Relaxed crystal structures

LiAlSi7C8 (Cm), relaxed in r2SCAN+rVV10:
{"group": "Cm", "cell": {"a": 10.844, "b": 6.244, "c": 5.104, "beta": 90.08}, "sites": [["Al", "2a", 0.0093, 0, 0.9804], ["Si", "2a", 0.4976, 0, 0], ["Si", "4b", 0.2492, 0.2391, -0.0182], ["Si", "2a", 0.1668, 0, 0.4896], ["Si", "2a", 0.6631, 0, 0.5014], ["Si", "4b", 0.4192, 0.2449, 0.5103], ["C", "2a", -0.0002, 0, 0.3877], ["C", "2a", 0.5002, 0, 0.3758], ["C", "4b", 0.2502, 0.2506, 0.3674], ["C", "2a", 0.175, 0, 0.8552], ["C", "2a", 0.6667, 0, 0.8744], ["C", "4b", 0.4139, 0.2426, 0.8765], ["Li", "2a", 0.8376, 0, 0.216]]}

SiC (Pbam), relaxed in r2SCAN+rVV10:
{"group": "Pbam", "cell": {"a": 5.075, "b": 21.323, "c": 3.075}, "sites": [["Si", "4g", 0.8235, 0.0441, 0], ["C", "4g", 0.1991, 0.044, 0], ["Si", "4h", 0.3243, 0.0834, 0.5], ["C", "4h", 0.6964, 0.0838, 0.5], ["Si", "4h", 0.8238, 0.1671, 0.5], ["C", "4h", 0.1988, 0.1668, 0.5], ["Si", "4g", 0.3232, 0.2083, 0], ["C", "4g", 0.6986, 0.2084, 0]]}

GeSi11C12 (Pm), relaxed in r2SCAN+rVV10:
{"group": "Pm", "cell": {"a": 16.026, "b": 3.084, "c": 5.066, "beta": 90.02}, "sites": [["Ge", "1a", -0.0002, 0, 0.0034], ["Si", "1b", 0.1691, 0.5, 0.0002], ["Si", "1a", 0.3344, 0, -0.0005], ["Si", "1b", 0.5, 0.5, -0.0003], ["Si", "1a", 0.6656, 0, 0], ["Si", "1b", 0.8308, 0.5, 0.0009], ["Si", "1a", 0.1124, 0, 0.5014], ["Si", "1b", 0.2785, 0.5, 0.4996], ["Si", "1a", 0.4446, 0, 0.4998], ["Si", "1b", 0.6107, 0.5, 0.5], ["Si", "1a", 0.7769, 0, 0.5004], ["Si", "1b", 0.9431, 0.5, 0.5035], ["C", "1a", 0.0002, 0, 0.3913], ["C", "1b", 0.1673, 0.5, 0.3748], ["C", "1a", 0.3337, 0, 0.375], ["C", "1b", 0.4998, 0.5, 0.3753], ["C", "1a", 0.666, 0, 0.3755], ["C", "1b", 0.8324, 0.5, 0.3755], ["C", "1a", 0.1154, 0, 0.874], ["C", "1b", 0.2795, 0.5, 0.875], ["C", "1a", 0.445, 0, 0.8752], ["C", "1b", 0.6105, 0.5, 0.8755], ["C", "1a", 0.776, 0, 0.8758], ["C", "1b", 0.9398, 0.5, 0.8726]]}

GeSi11C12 (Pmc21), relaxed in r2SCAN+rVV10:
{"group": "Pmc2_1", "cell": {"a": 3.084, "b": 32.052, "c": 5.066}, "sites": [["Ge", "2a", 0, 0.0287, 0.0047], ["C", "2a", 0, 0.0299, 0.3898], ["Si", "2b", 0.5, 0.0577, 0.5039], ["C", "2b", 0.5, 0.0586, 0.8724], ["Si", "2b", 0.5, 0.1133, 0.0009], ["C", "2b", 0.5, 0.1129, 0.3755], ["Si", "2a", 0, 0.1406, 0.5003], ["C", "2a", 0, 0.1407, 0.8757], ["Si", "2a", 0, 0.196, 0.0001], ["C", "2a", 0, 0.196, 0.3756], ["Si", "2b", 0.5, 0.2236, 0.5001], ["C", "2b", 0.5, 0.2236, 0.8756], ["Si", "2b", 0.5, 0.2789, 0], ["C", "2b", 0.5, 0.2789, 0.3755], ["Si", "2a", 0, 0.3065, 0.5], ["C", "2a", 0, 0.3065, 0.8755], ["Si", "2a", 0, 0.3618, 0], ["C", "2a", 0, 0.3619, 0.3755], ["Si", "2b", 0.5, 0.3894, 0.5], ["C", "2b", 0.5, 0.3894, 0.8755], ["Si", "2b", 0.5, 0.4447, 0], ["C", "2b", 0.5, 0.4448, 0.3755], ["Si", "2a", 0, 0.4724, 0.5], ["C", "2a", 0, 0.4723, 0.8755]]}

Be2Si2C3 (P42/nmc), relaxed in r2SCAN+rVV10:
{"group": "P4_2/nmc", "origin": 1, "cell": {"a": 3.056, "c": 13.176}, "sites": [["Be", "4d", 0, 0.5, 0.2648], ["Si", "4d", 0, 0.5, 0.0826], ["C", "2a", 0, 0, 0], ["C", "4c", 0, 0, 0.331]]}

GeSi11C12 (P3m1), relaxed in r2SCAN+rVV10:
{"group": "P3m1", "cell": {"a": 6.179, "c": 7.568}, "sites": [["Ge", "1a", 0, 0, -0.0001], ["Si", "3d", 0.5002, 0.4998, -0.0005], ["Si", "1c", "2/3", "1/3", 0.3317], ["Si", "3d", 0.1673, 0.8327, 0.335], ["Si", "1b", "1/3", "2/3", 0.6682], ["Si", "3d", 0.8325, 0.1675, 0.6651], ["C", "1a", 0, 0, 0.2591], ["C", "3d", 0.4999, 0.5001, 0.2495], ["C", "1c", "2/3", "1/3", 0.5802], ["C", "3d", 0.1671, 0.8329, 0.5844], ["C", "1b", "1/3", "2/3", 0.9174], ["C", "3d", 0.8285, 0.1715, 0.9135]]}
